Relaxed structures from a DFT study of one Au atom on free-standing graphene with a six-atom hole (one ring) whose 6 rim atoms are replaced by N

They can include metastable forms and reference structures, such as a clean host or a free molecule. Learned potentials proposed many of the starting structures, and made any amorphous part.

A slab (AuC60N6), relaxed in r2SCAN+rVV10:
67
Lattice="14.7285 0 0 -7.3642 12.7552 0 0 0 14" pbc="T T F"
Au 0.238 0.464 0.017
C 3.607 0.728 0.02
C 6.119 0.698 0.021
C 8.599 0.699 0.019
C 11.114 0.727 0.017
N 2.45 1.419 0.022
C 4.874 1.403 0.026
C 7.357 1.405 0.024
C 9.84 1.401 0.02
N 12.271 1.409 0.017
N 0 2.834 0.022
C 2.444 2.769 0.028
C 4.891 2.821 0.034
C 7.359 2.825 0.031
C 9.828 2.817 0.023
C 12.277 2.754 0.019
C -1.178 3.491 0.02
C 1.173 3.504 0.026
C 3.657 3.523 0.035
C 6.125 3.534 0.036
C 8.588 3.533 0.028
C 11.059 3.519 0.021
C -1.226 4.925 0.018
C 1.219 4.931 0.027
C 3.67 4.948 0.037
C 11.047 4.943 0.02
C 6.131 4.954 0.037
C 8.587 4.953 0.028
C -0.006 5.649 0.02
C -2.459 5.651 0.016
C 2.447 5.655 0.031
C 4.899 5.667 0.037
C 7.356 5.666 0.032
C 9.814 5.665 0.022
C -2.465 7.076 0.012
C -0.006 7.073 0.016
C 2.455 7.078 0.026
C 4.907 7.088 0.032
C 7.357 7.094 0.027
C 9.808 7.089 0.018
C -3.698 7.798 0.012
C -1.237 7.787 0.011
C 1.221 7.789 0.019
C 3.682 7.796 0.027
C 6.135 7.814 0.028
C 8.576 7.814 0.02
C -3.711 9.224 0.009
C -1.238 9.206 0.008
C 1.226 9.206 0.014
C 3.696 9.222 0.02
C 6.19 9.246 0.021
C 8.52 9.249 0.016
C -2.478 9.923 0.007
C -0.007 9.915 0.009
C 2.462 9.92 0.016
N 7.353 9.916 0.016
C -4.931 9.99 0.011
C 4.908 9.985 0.019
N -4.92 11.334 0.012
C -2.486 11.339 0.01
C -0.005 11.335 0.011
C 2.475 11.336 0.014
N 4.907 11.328 0.017
C -3.759 12.011 0.013
C -1.247 12.041 0.013
C 1.231 12.04 0.014
C 3.746 12.005 0.016

A slab (AuC60N6), relaxed in r2SCAN+rVV10:
67
Lattice="14.7285 0 0 -7.3642 12.7552 0 0 0 14" pbc="T T F"
C 3.61 0.744 7.003
C 6.125 0.709 7
C 8.602 0.708 6.997
C 11.114 0.738 6.997
N 2.449 1.421 7.005
C 4.881 1.413 7.003
C 7.361 1.415 6.999
C 9.842 1.41 6.998
N 12.275 1.415 7
N 0.003 2.833 7.006
C 2.448 2.764 7.006
C 4.894 2.829 7.003
C 7.363 2.834 6.999
C 9.834 2.826 7
C 12.287 2.759 7.003
C -1.164 3.5 7.006
C 1.167 3.503 7.007
C 3.66 3.527 7.004
C 6.13 3.543 7.001
C 8.594 3.543 6.999
C 11.067 3.525 7.002
C -1.22 4.935 7.006
C 1.221 4.935 7.006
C 3.675 4.953 7.003
C 6.135 4.96 6.999
C 8.593 4.962 6.999
C 11.054 4.951 7.003
C -2.452 5.661 7.005
C 0 5.655 7.006
C 2.449 5.661 7.003
C 4.901 5.671 6.999
C 7.362 5.676 6.998
C 9.821 5.673 7
C -2.458 7.084 7.004
C 0 7.083 7.004
C 2.457 7.082 7
C 4.91 7.094 6.996
C 7.362 7.101 6.996
C 9.815 7.098 7
C -3.691 7.806 7.001
C -1.231 7.796 7.003
C 1.225 7.795 7.001
C 3.686 7.801 6.996
C 6.137 7.818 6.995
C 8.582 7.824 6.997
C -3.703 9.23 7.001
C -1.232 9.216 7.001
C 1.231 9.215 6.998
C 3.699 9.226 6.994
C 6.183 9.245 6.994
C 8.534 9.258 6.997
C -2.472 9.932 7.001
C -0.003 9.924 6.999
C 2.465 9.928 6.995
N 7.356 9.915 6.995
C -4.921 9.995 6.999
C 4.912 9.98 6.993
N -4.915 11.34 7
C -2.484 11.348 7.001
C -0.001 11.344 6.998
C 2.482 11.346 6.995
N 4.906 11.33 6.993
C -3.758 12.022 7.002
C 3.748 12.021 6.995
C -1.243 12.05 7
C 1.237 12.051 6.996
Au 7.106 12.291 6.997
